Relaxed structures from a DFT study of the reaction P-O + HCl → P-Cl + H-O of one molecule with one P-O bond in phosphosilicate glass with one P to eight Si (modelled as Si32P4O74)

They can include metastable forms, forms that only their symmetry keeps from distorting, and reference structures, such as a clean host or a free molecule. Many lattices were held, and may come from another functional. Learned potentials proposed many of the starting structures, and made any amorphous part.

A cell of the film with the gas or its products, at a minimum along the reaction's path (1 Cl, 1 H, 74 O, 4 P and 32 Si atoms), relaxed in r2SCAN+rVV10:
112
Lattice="12.0731 -0.0934 -0.0073 -0.094 11.4388 0.0469 -0.0072 0.0464 11.8446" pbc="T T T"
O 2.947 1.082 0.112
O 5.482 1.747 0.099
O 3.556 7.375 0.054
O 0.274 0.873 0.288
Si 7.044 1.455 0.31
O 7.676 4.794 0.325
Si 4.121 5.892 0.293
Si 8.479 10.239 0.328
O 9.849 11.083 0.332
O 1.396 3.252 0.398
O 7.228 11.273 0.382
Si 1.585 1.67 0.735
P 7.034 6.047 0.681
O 4.199 9.813 0.676
O 9.874 2.796 0.772
Si 1.53 4.741 0.973
O 5.536 5.937 1.111
O 3.089 5.086 1.235
O 7.509 2.156 1.709
O 8.464 9.308 1.654
O 7.731 6.763 1.894
Si 9.011 2.594 2.143
O 5.997 8.639 2.244
Si 4.66 9.525 2.173
O 1.629 1.502 2.332
O 0.704 4.865 2.382
O 0.56 7.437 2.502
Si 7.544 8.282 2.485
O 4.939 10.971 2.885
O 9.177 3.941 3.047
O 3.525 8.737 3.039
O 9.499 1.378 3.095
P 0.379 6.173 3.196
O 11.652 0.043 3.487
Si 1.136 0.564 3.532
O 1.833 10.614 3.565
O 10.987 5.823 3.683
Si 10.224 0.393 4.137
O 7.954 8.315 4.051
Si 10.105 4.551 4.215
Si 2.725 9.488 4.245
O 1.296 5.987 4.465
O 9.226 10.535 4.516
Si 5.15 10.981 4.486
O 1.503 1.44 4.826
O 11.167 3.466 4.799
O 6.576 10.366 4.832
O 5.279 1.086 4.983
Si 8.001 9.627 5.026
O 1.824 8.501 5.159
O 3.898 10.202 5.157
O 3.734 6.822 5.414
O 9.18 5.055 5.452
Si 2.109 6.947 5.498
O 10.48 1.085 5.585
Si 11.048 2.499 6.113
O 5.704 3.156 6.103
P 5.811 1.635 6.33
Cl 7.747 1.232 6.417
Si 1.639 1.552 6.418
O 5.815 5.681 6.44
Si 4.815 6.923 6.622
O 8.073 9.291 6.622
O 5.743 8.224 6.686
O 2.945 2.317 6.898
O 0.346 2.376 6.919
O 1.491 11.396 6.95
Si 9.134 4.536 6.992
O 1.637 6.453 6.969
O 10.027 3.202 7.138
Si 6.114 4.316 7.198
H 3.669 1.843 7.368
O 5.148 1.151 7.547
O 7.663 4.143 7.476
Si 6.859 8.911 7.647
O 9.641 5.666 8.008
O 3.991 6.853 8.016
O 3.452 10.403 8.065
Si 2.53 6.205 8.304
P 2 10.918 8.341
O 6.116 10.164 8.368
O 5.34 4.149 8.572
O 2.755 4.651 8.694
O 1.165 9.629 8.68
O 7.411 7.936 8.826
Si 4.708 10.383 9.139
O 2.008 0.509 9.335
Si 4.05 4.138 9.535
Si 9.978 5.516 9.584
O 1.87 6.917 9.577
O 11.578 5.632 9.677
O 4.41 9.059 10.045
O 4.745 0.184 10.098
O 3.819 2.669 10.08
O 9.573 4.078 10.183
O 9.272 6.781 10.317
Si 8.04 7.82 10.316
Si 0.653 9.519 10.266
O 10.488 1.59 10.406
O 11.61 10.569 10.372
Si 0.543 6.653 10.467
O 11.98 8.037 10.617
O 4.339 5.183 10.738
O 8.397 9.298 10.871
Si 4.21 1.408 11.001
O 7.95 2.117 10.953
Si 9.461 2.71 11.027
Si 11.121 0.334 11.221
O 2.005 9.528 11.167
O 6.943 7.18 11.375
Si 3.503 8.946 11.38
O 0.918 5.886 11.818

A cell of the film after the reaction (1 Cl, 1 H, 74 O, 4 P and 32 Si atoms), relaxed in r2SCAN+rVV10:
112
Lattice="12.0731 -0.0934 -0.0073 -0.094 11.4388 0.0469 -0.0072 0.0464 11.8446" pbc="T T T"
O 0.327 0.775 0.136
O 3.447 7.432 0.098
O 2.995 1.074 0.173
O 5.544 1.724 0.235
Si 4.056 5.966 0.298
O 9.883 11.082 0.298
Si 7.116 1.426 0.364
O 1.365 3.167 0.392
O 7.589 4.826 0.405
Si 8.527 10.219 0.354
O 7.267 11.241 0.445
Si 1.568 1.587 0.717
O 9.966 2.816 0.669
P 6.968 6.097 0.739
O 4.067 9.89 0.748
Si 1.462 4.677 0.903
O 3.013 5.077 1.143
O 5.454 6.023 1.143
O 7.664 2.144 1.717
O 8.557 9.291 1.686
O 7.65 6.815 1.963
Si 9.175 2.615 2.078
O 6.03 8.803 2.123
Si 4.634 9.582 2.206
O 1.498 1.369 2.308
O 0.669 4.804 2.33
O 0.71 7.376 2.473
Si 7.524 8.364 2.503
O 9.76 1.415 2.994
O 9.353 3.975 2.96
O 4.839 11.008 2.971
O 3.609 8.664 3.084
P 0.483 6.121 3.169
O 1.818 10.464 3.51
Si 1.143 0.428 3.553
O 11.111 5.856 3.741
O 11.578 11.337 3.742
O 7.795 8.461 4.096
Si 10.225 0.418 4.168
Si 10.208 4.563 4.193
Si 2.719 9.378 4.249
O 1.472 5.856 4.374
O 9.091 10.658 4.497
Si 4.992 11.046 4.583
O 1.668 1.306 4.803
Cl 7.46 2.116 4.818
O 11.248 3.468 4.795
O 6.466 10.561 4.966
O 4.877 1.148 5.061
Si 7.878 9.776 5.074
O 1.858 8.348 5.152
O 3.806 10.143 5.213
O 9.236 5.044 5.401
O 3.853 6.74 5.446
Si 2.221 6.805 5.461
O 10.403 1.147 5.606
P 5.873 1.844 6.035
Si 11.078 2.515 6.113
O 5.342 3.299 6.197
Si 1.684 1.467 6.393
O 5.955 5.756 6.655
Si 4.882 6.947 6.693
O 5.732 8.298 6.739
O 8.03 9.406 6.657
O 0.399 2.322 6.856
Si 9.107 4.496 6.925
O 1.719 6.253 6.905
O 2.998 2.166 6.982
O 1.487 11.341 6.977
O 10.15 3.291 7.167
O 7.663 3.888 7.246
O 6.191 1.152 7.273
Si 6.131 4.289 7.258
H 2.856 2.949 7.542
Si 6.86 8.967 7.706
O 9.383 5.663 7.995
O 3.986 6.885 8.047
O 3.531 10.556 8.081
Si 2.593 6.09 8.261
P 2.039 10.932 8.372
O 6.126 10.153 8.523
O 2.979 4.53 8.575
O 5.57 4.151 8.746
O 1.298 9.578 8.703
O 7.43 7.95 8.844
Si 4.712 10.435 9.226
O 1.961 0.499 9.378
Si 9.868 5.488 9.529
O 11.476 5.591 9.523
O 1.845 6.686 9.534
Si 4.215 4.166 9.609
O 4.804 0.286 10.121
O 9.498 4.038 10.118
O 4.275 9.15 10.12
O 3.908 2.754 10.249
Si 0.622 9.47 10.225
O 10.493 1.55 10.317
O 9.236 6.74 10.344
Si 8.031 7.813 10.343
O 11.532 10.482 10.255
Si 0.468 6.539 10.363
O 11.985 7.953 10.49
O 4.336 5.332 10.711
O 8.426 9.277 10.902
O 7.97 2.058 10.959
Si 9.475 2.666 10.956
Si 11.126 0.282 11.117
Si 4.28 1.443 11.112
O 1.868 9.543 11.257
O 6.92 7.211 11.411
Si 3.382 9.013 11.46
O 0.767 5.759 11.73

A cell of the film after the gas was taken out (74 O, 4 P and 32 Si atoms), relaxed in r2SCAN+rVV10:
110
Lattice="12.0731 -0.0934 -0.0073 -0.094 11.4388 0.0469 -0.0072 0.0464 11.8446" pbc="T T T"
O 0.331 0.692 0.149
O 2.975 1.107 0.094
Si 4.039 5.985 0.169
O 5.518 1.713 0.278
O 1.263 3.129 0.339
Si 8.502 10.229 0.413
O 9.872 11.068 0.364
Si 7.088 1.458 0.455
O 7.547 4.872 0.454
O 7.269 11.278 0.551
Si 1.553 1.569 0.67
Si 1.384 4.67 0.741
O 3.985 9.918 0.732
O 9.93 2.784 0.818
P 6.9 6.133 0.778
O 2.945 5.062 0.907
O 5.371 6.042 1.125
O 8.539 9.278 1.727
O 7.572 2.218 1.815
O 7.538 6.84 2.034
O 5.987 8.87 2.058
Si 9.081 2.676 2.205
O 0.639 4.87 2.188
Si 4.598 9.651 2.18
O 1.554 1.329 2.259
O 0.665 7.437 2.365
Si 7.446 8.407 2.528
O 4.842 11.072 2.946
O 9.303 4.059 3.04
P 0.497 6.17 3.057
O 3.599 8.74 3.089
O 9.574 1.506 3.198
O 11.575 -0.054 3.517
Si 1.066 0.424 3.48
O 1.742 10.464 3.603
O 11.164 5.884 3.721
O 7.654 8.571 4.124
Si 10.212 0.449 4.213
Si 10.239 4.63 4.225
O 1.563 5.901 4.193
Si 2.739 9.426 4.288
O 9.108 10.679 4.581
Si 4.992 11.183 4.559
O 1.466 1.357 4.734
O 11.262 3.505 4.805
O 4.746 1.286 4.946
O 6.486 10.797 4.991
Si 7.821 9.875 5.104
O 1.945 8.336 5.179
O 3.838 10.232 5.205
O 3.935 6.694 5.343
Si 2.302 6.767 5.356
O 9.321 5.132 5.466
O 10.56 1.134 5.647
Si 11.141 2.561 6.131
O 5.041 3.395 6.146
Si 1.634 1.464 6.305
P 4.623 1.911 6.376
O 6.024 5.733 6.607
Si 4.925 6.907 6.624
O 3.097 2.045 6.668
O 5.74 8.282 6.697
O 7.978 9.47 6.675
O 7.576 3.654 6.828
O 1.779 6.127 6.753
O 0.498 2.448 6.872
Si 9.007 4.4 6.885
O 1.406 11.368 6.925
Si 6.099 4.207 7.104
O 10.139 3.277 7.167
O 5.378 1.234 7.422
Si 6.804 8.996 7.7
O 3.979 6.874 7.945
O 8.997 5.45 8.101
Si 2.608 6.028 8.147
O 3.426 10.582 8.067
P 1.94 10.968 8.341
O 6.046 10.212 8.44
O 3.059 4.52 8.527
O 5.674 4.109 8.653
O 1.191 9.626 8.661
O 7.358 8.02 8.878
Si 4.65 10.503 9.174
O 1.858 0.578 9.301
O 11.321 5.672 9.299
O 1.756 6.641 9.35
Si 4.312 4.192 9.524
Si 9.733 5.468 9.543
O 4.779 0.323 10.103
O 4.243 9.212 10.081
Si 0.377 6.509 10.174
Si 0.553 9.464 10.192
O 3.996 2.826 10.26
O 9.554 4.067 10.301
O 9.159 6.764 10.333
O 11.452 10.465 10.261
O 10.473 1.564 10.419
Si 7.97 7.855 10.37
O 11.952 7.929 10.411
O 4.46 5.4 10.595
O 8.376 9.314 10.941
Si 4.292 1.488 11.095
O 7.959 2.092 11.062
Si 9.474 2.675 11.092
Si 11.095 0.257 11.16
O 1.819 9.557 11.195
Si 3.34 9.047 11.411
O 0.643 5.668 11.519
O 6.879 7.258 11.46
O 3.404 7.496 11.842

A cell of the film after the reaction (1 Cl, 1 H, 74 O, 4 P and 32 Si atoms), relaxed in r2SCAN+rVV10:
112
Lattice="12.1253 0.0608 -0.2685 0.059 11.2453 0.1404 -0.2671 0.1407 11.6367" pbc="T T T"
Si 10.911 7.329 0.026
O 10.268 8.798 0.042
O 2.397 3.908 0.053
Si 6.563 8.102 0.366
O 5.1 8.777 0.422
Si 9.155 9.899 0.403
Cl 10.793 3.689 0.548
O 2.93 10.179 0.494
O 5.281 0.103 0.619
O 7.136 1.934 0.643
O 7.721 9.185 0.66
Si 3.544 3.088 0.82
Si 4.417 10.078 1.075
O 0.83 0.334 1.179
O 6.534 6.907 1.444
O 10.974 6.689 1.535
O 2.85 1.942 1.723
O 9.572 10.697 1.712
O 4.299 4.136 1.79
Si 7.52 2.333 2.183
Si 1.561 1.182 2.346
O 8.399 3.706 2.295
O 1.692 6.532 2.629
O 4.406 9.963 2.674
O 8.415 1.268 2.99
O 0.466 2.187 2.965
O 6.12 2.617 2.974
Si 6.088 6.793 2.994
P 10.5 6.975 2.985
Si 5.179 3.929 3.113
Si 9.109 11.016 3.209
O 9.45 5.879 3.293
O 10.042 8.322 3.264
O 6.096 5.233 3.362
O 4.645 7.457 3.389
O 2.12 0.236 3.506
Si 9.183 4.293 3.579
O 7.875 10.134 3.741
O 10.633 3.617 3.772
P 1.11 6.01 3.844
O 11.748 6.559 3.89
O 7.206 7.555 3.865
Si 4.385 8.975 3.94
O 1.016 4.471 3.993
O 10.41 10.918 4.149
Si 0.055 3.153 4.17
O 4.191 3.784 4.381
Si 7.204 8.988 4.618
O 3.001 9.227 4.739
O 8.304 4.124 4.915
O 5.642 9.358 4.903
Si 2.232 10.639 5.009
O 1.889 6.472 5.144
O 0.718 10.364 5.489
Si 11.253 10.599 5.48
O 0.363 2.459 5.583
O 3.045 0.235 5.942
Si 4.459 3.97 5.958
O 7.999 8.799 5.998
O 5.981 4.422 6.231
O 10.906 0.649 6.259
Si 7.584 4.629 6.273
O 10.783 9.296 6.322
O 3.5 5.174 6.521
O 7.984 6.168 6.512
Si 11.741 1.965 6.644
P 2.073 5.811 6.581
O 4.064 2.598 6.659
Si 3.892 1.043 7.041
O 0.98 4.935 6.976
Si 7.962 7.656 7.127
O 10.665 3.049 7.172
O 5.353 0.423 7.337
O 8.125 3.738 7.504
O 2.291 7.081 7.457
O 6.596 7.822 7.941
Si 10.47 9.025 7.883
O 0.693 1.43 7.996
O 9.286 7.906 8.04
Si 9.406 3.054 8.178
O 3.163 0.975 8.47
O 11.754 8.438 8.649
O 10.101 10.395 8.641
O 7.561 10.779 8.569
O 9.028 1.608 8.727
Si 6.026 11.154 8.885
Si 2.76 7.162 9.039
Si 1.852 1.692 9.076
O 4.337 7.325 9.061
O 2.078 3.285 9.189
Si 5.687 8.177 9.205
Si 8.93 11.304 9.243
O 5.315 9.756 9.314
O 9.826 4.021 9.458
O 2.327 5.803 9.75
O 2.048 8.39 9.78
O 5.92 1.036 9.93
H 9.523 6.678 9.888
O 11.525 2.245 10.043
Si 1.656 4.44 10.211
Si 0.517 8.623 10.245
P 11.072 3.611 10.307
O 0.016 4.652 10.281
O 1.763 1.065 10.544
O 6.502 7.67 10.509
O 9.719 6.466 10.813
O 0.386 10.116 10.83
O 8.816 11.111 10.837
Si 5.569 1.506 11.448
O 4.383 2.62 11.429
O 0.03 7.557 11.368
Si 1.348 11.119 11.642

A cell of the film with the gas or its products, at a minimum along the reaction's path (1 Cl, 1 H, 74 O, 4 P and 32 Si atoms), relaxed in r2SCAN+rVV10:
112
Lattice="11.4814 -0.0971 -0.2241 -0.0976 11.6864 0.1578 -0.2229 0.1594 11.5289" pbc="T T T"
O 10.383 3.438 -0.113
Si 5.199 0.997 -0.029
O 9.034 8.319 0.03
Si 3.51 8.156 0.247
O 7.791 3.555 0.329
Si 11.241 2.191 0.407
Si 9.191 4.359 0.479
O 10.222 0.92 0.563
O 8.32 10.835 0.894
O 2.168 0.124 1.066
P 5.89 7.07 1.108
O 3.089 9.402 1.147
O 1.502 4.844 1.225
O 4.32 7.084 1.201
O 6.492 8.396 1.197
O 0.352 8.236 1.376
O 5.471 0.983 1.57
O 10.603 10.405 1.605
P 9.507 11.51 1.681
O 9.489 4.764 1.998
O 0.397 2.688 2.093
Si 2.587 10.571 2.124
O 6.388 6.132 2.235
P 1.441 3.863 2.293
O 2.766 3.058 2.544
Si 0.008 9.324 2.507
O 9.236 0.325 2.836
O 5.258 3.908 2.88
Si 5.064 0.41 3.029
O 1.37 10.02 3.028
O 3.78 11.011 3.09
Si 6.2 5.078 3.471
O 10.691 8.536 3.463
Si 4.022 3.134 3.584
Si 9.218 4.814 3.585
O 1.036 4.455 3.687
O 4.5 1.641 3.936
O 7.656 4.54 3.868
O 6.189 11.36 3.918
O 9.611 6.263 4.163
O 10.123 3.679 4.291
Si 10.588 7.448 4.642
O 5.493 5.71 4.789
Si 0.211 3.708 4.889
O 3.55 3.994 4.861
O 0.76 2.189 4.993
O 3.073 6.664 5.127
O 8.009 9.841 5.174
O 0.531 6.948 5.292
Si 7.002 11.102 5.266
Si 4.047 5.421 5.486
O 7.761 0.794 5.594
O 9.994 8.223 5.914
O 1.897 9.012 5.902
O 10.322 0.881 6.003
Si 1.915 7.393 6.002
Si 0.423 1.267 6.294
O 0.449 4.419 6.321
O 1.157 11.585 6.322
Si 8.63 8.934 6.37
O 6 10.694 6.506
Si 8.889 1.341 6.59
O 3.6 10.871 6.687
O 8.742 2.931 6.79
O 7.6 7.756 6.799
Si 2.045 10.334 6.793
H 4.245 1.07 6.965
O 3.997 5.207 7.088
O 4.639 8.575 7.057
P 4.819 10.011 7.22
Cl 4.671 2.132 7.559
O 0.771 2.179 7.614
O 2.052 6.892 7.551
O 8.991 9.876 7.617
O 8.404 5.346 7.685
Si 0.531 3.788 7.833
O 8.791 0.68 8.078
Si 8.968 3.884 8.082
Si 7.698 6.754 8.06
Si 2.894 5.656 8.214
O 1.743 9.957 8.334
O 10.583 3.938 8.366
O 1.795 4.495 8.564
Si 9.47 11.01 8.645
O 11.073 11.241 8.584
O 6.239 6.516 8.692
O 4.962 10.511 8.688
O 8.626 7.515 9.141
O 8.111 3.285 9.333
O 3.794 5.991 9.536
Si 0.916 10.717 9.494
O 1.969 0.183 9.928
Si 5.376 5.825 9.854
O 5.739 4.261 9.964
Si 5.193 10.084 10.242
O 9.17 10.612 10.156
Si 6.917 3.261 10.435
O 10.888 7.226 10.405
O 6.757 9.781 10.388
Si 9.285 7.27 10.58
O 4.252 8.812 10.572
O 6.201 1.838 10.7
O 0.511 9.712 10.676
O 8.804 5.843 11.12
Si 2.073 1.14 11.222
O 3.529 1.864 11.207
O 0.781 2.128 11.182
O 1.98 7.603 11.179
Si 8.145 9.91 11.182
O 4.751 11.31 11.172
O 5.888 6.469 11.286
Si 0.508 8.238 11.345

A cell of the film with the gas or its products, at a minimum along the reaction's path (1 Cl, 1 H, 74 O, 4 P and 32 Si atoms), relaxed in r2SCAN+rVV10:
112
Lattice="11.4814 -0.0971 -0.2241 -0.0976 11.6864 0.1578 -0.2229 0.1594 11.5289" pbc="T T T"
O 10.431 3.449 -0.076
O 9.246 8.377 0.164
O 7.837 3.562 0.372
Si 11.336 2.236 0.451
Si 9.24 4.374 0.516
O 10.358 0.95 0.696
O 3.034 9.461 0.755
O 4.254 7.158 1.043
O 2.332 0.184 1.093
P 5.79 6.853 1.186
O 8.55 10.826 1.164
O 1.415 5.053 1.293
O 0.502 8.191 1.282
O 5.507 1.005 1.466
O 10.893 10.425 1.619
O 6.634 7.937 1.659
Si 2.747 10.492 1.941
P 9.792 11.504 1.851
O 9.551 4.774 2.032
O 0.534 2.773 2.102
O 5.831 5.616 2.123
P 1.487 4.019 2.31
O 2.906 3.357 2.445
Si 0.234 9.255 2.456
O 4.104 10.696 2.761
Si 5.074 0.326 2.873
O 1.637 9.892 2.94
O 9.641 0.271 3.05
O 5.471 3.424 3.254
O 10.926 8.502 3.434
Si 6.141 4.863 3.54
Si 3.973 2.957 3.617
Si 9.258 4.906 3.608
O 4.099 1.356 3.701
O 1.092 4.474 3.754
O 7.687 4.685 3.861
O 6.266 11.544 3.855
O 9.628 6.368 4.149
O 10.144 3.781 4.355
Si 10.632 7.513 4.664
O 5.393 5.528 4.82
Si 0.234 3.691 4.913
O 3.5 3.75 4.948
H 2.864 0.196 4.965
O 0.688 2.138 4.973
O 3.002 6.476 5.219
O 7.969 9.989 5.261
Si 6.955 11.235 5.255
Si 3.961 5.213 5.54
O 0.473 6.922 5.47
O 7.601 0.938 5.671
O 3.169 11.271 5.748
O 9.969 8.378 5.837
O 2.018 8.914 5.972
O 10.178 1.037 6.052
Si 1.907 7.324 6.099
Si 0.311 1.19 6.269
O 5.816 10.703 6.344
O 0.82 11.418 6.298
O 0.551 4.362 6.35
Si 8.645 9.06 6.411
Si 8.762 1.468 6.65
Si 2.121 10.377 6.706
O 8.601 3.062 6.837
O 7.638 7.865 6.884
O 3.968 5.012 7.149
O 0.795 2.089 7.579
O 2.106 6.807 7.642
O 3.724 10.056 7.636
P 4.963 10.877 7.584
Cl 4.771 1.133 7.725
O 9.046 9.963 7.675
Si 0.569 3.685 7.839
O 8.52 5.483 7.818
O 8.619 0.76 8.111
Si 9.002 3.967 8.122
Si 7.714 6.853 8.143
O 1.452 10.057 8.211
O 10.614 3.877 8.339
Si 2.892 5.534 8.279
O 1.807 4.371 8.641
O 6.215 6.531 8.659
Si 9.358 11.138 8.729
O 5.839 10.41 8.78
O 10.929 11.488 8.793
O 8.492 7.645 9.316
O 8.199 3.357 9.396
Si 0.795 10.792 9.451
O 3.815 5.913 9.571
O 1.95 0.154 9.944
Si 5.405 5.808 9.853
O 5.806 4.258 9.961
O 8.923 10.726 10.205
O 10.884 7.195 10.346
Si 5.395 10.059 10.338
O 4.369 8.813 10.378
Si 6.988 3.283 10.464
O 6.272 1.848 10.649
O 0.368 9.729 10.593
Si 9.306 7.308 10.66
O 1.992 7.642 10.878
O 4.745 11.36 11.004
O 3.568 1.897 11.092
O 6.739 9.661 11.061
Si 2.122 1.144 11.198
O 0.847 2.155 11.201
O 8.823 5.874 11.184
Si 0.526 8.247 11.212
O 5.892 6.472 11.276
Si 5.006 1.186 11.401
Si 8.262 9.941 11.428
Si 3.303 8.321 11.502

A cell of the film after the reaction (1 Cl, 1 H, 74 O, 4 P and 32 Si atoms), relaxed in r2SCAN+rVV10:
112
Lattice="11.4814 -0.0971 -0.2241 -0.0976 11.6864 0.1578 -0.2229 0.1594 11.5289" pbc="T T T"
O 10.432 3.452 -0.081
O 9.263 8.37 0.147
Si 11.338 2.24 0.443
O 7.838 3.564 0.37
Si 9.24 4.379 0.506
O 10.362 0.949 0.677
O 3.018 9.494 0.731
O 2.328 0.206 1.109
O 4.297 7.242 1.084
P 5.812 6.843 1.204
O 8.561 10.816 1.156
O 1.424 5.048 1.287
O 0.506 8.187 1.29
O 5.503 1.002 1.464
O 10.906 10.43 1.608
O 6.734 7.859 1.683
P 9.8 11.505 1.837
Si 2.742 10.504 1.94
O 9.56 4.795 2.015
O 0.537 2.772 2.095
O 5.773 5.596 2.129
P 1.493 4.016 2.306
O 2.911 3.354 2.445
Si 0.236 9.257 2.457
O 4.105 10.69 2.755
Si 5.072 0.322 2.87
O 1.642 9.891 2.941
O 9.648 0.279 3.033
O 5.479 3.406 3.271
O 10.917 8.518 3.436
Si 6.137 4.854 3.54
Si 3.974 2.95 3.621
Si 9.263 4.915 3.592
O 4.094 1.348 3.699
O 1.093 4.473 3.748
O 7.69 4.699 3.832
O 6.264 11.539 3.853
O 9.644 6.367 4.151
O 10.14 3.776 4.333
Si 10.641 7.518 4.663
O 5.404 5.515 4.83
Si 0.228 3.688 4.902
O 3.499 3.747 4.948
H 2.884 0.205 4.971
O 0.687 2.137 4.967
O 3.018 6.479 5.218
O 7.974 9.974 5.238
Si 6.962 11.222 5.246
Si 3.967 5.209 5.541
O 0.494 6.939 5.457
O 7.61 0.923 5.666
O 9.977 8.37 5.846
O 3.186 11.288 5.765
O 10.184 1.028 6.049
O 2.046 8.924 5.972
Si 1.926 7.334 6.094
Si 0.315 1.189 6.264
O 0.536 4.364 6.34
O 5.832 10.685 6.344
O 0.829 11.418 6.295
Si 8.644 9.053 6.399
Si 8.767 1.462 6.644
Si 2.136 10.387 6.712
O 8.602 3.055 6.829
O 7.635 7.86 6.875
O 3.97 5.007 7.15
O 0.792 2.092 7.574
O 2.114 6.811 7.636
P 4.988 10.875 7.588
Cl 4.818 1.134 7.723
O 9.029 9.971 7.657
O 3.741 10.068 7.651
Si 0.562 3.689 7.83
O 8.498 5.472 7.81
O 8.624 0.764 8.109
Si 8.996 3.961 8.116
Si 7.717 6.855 8.139
O 1.464 10.062 8.21
O 10.609 3.883 8.332
Si 2.893 5.534 8.275
O 1.8 4.376 8.631
O 6.22 6.557 8.677
Si 9.352 11.132 8.722
O 5.867 10.401 8.781
O 10.925 11.467 8.795
O 8.531 7.643 9.291
O 8.204 3.346 9.393
Si 0.794 10.777 9.456
O 3.815 5.909 9.567
O 5.818 4.264 9.945
Si 5.404 5.812 9.853
O 1.937 0.139 9.963
O 8.899 10.716 10.192
Si 5.407 10.056 10.335
O 10.905 7.159 10.365
O 4.368 8.821 10.37
Si 6.992 3.286 10.46
O 6.271 1.855 10.65
Si 9.323 7.298 10.647
O 0.367 9.696 10.58
O 2.014 7.628 10.909
O 4.761 11.361 10.994
O 3.567 1.89 11.084
O 6.733 9.636 11.084
Si 2.118 1.146 11.201
O 0.85 2.164 11.193
O 8.81 5.869 11.159
Si 0.54 8.225 11.223
O 5.869 6.46 11.287
Si 5.007 1.186 11.397
Si 8.264 9.927 11.424
Si 3.316 8.345 11.513
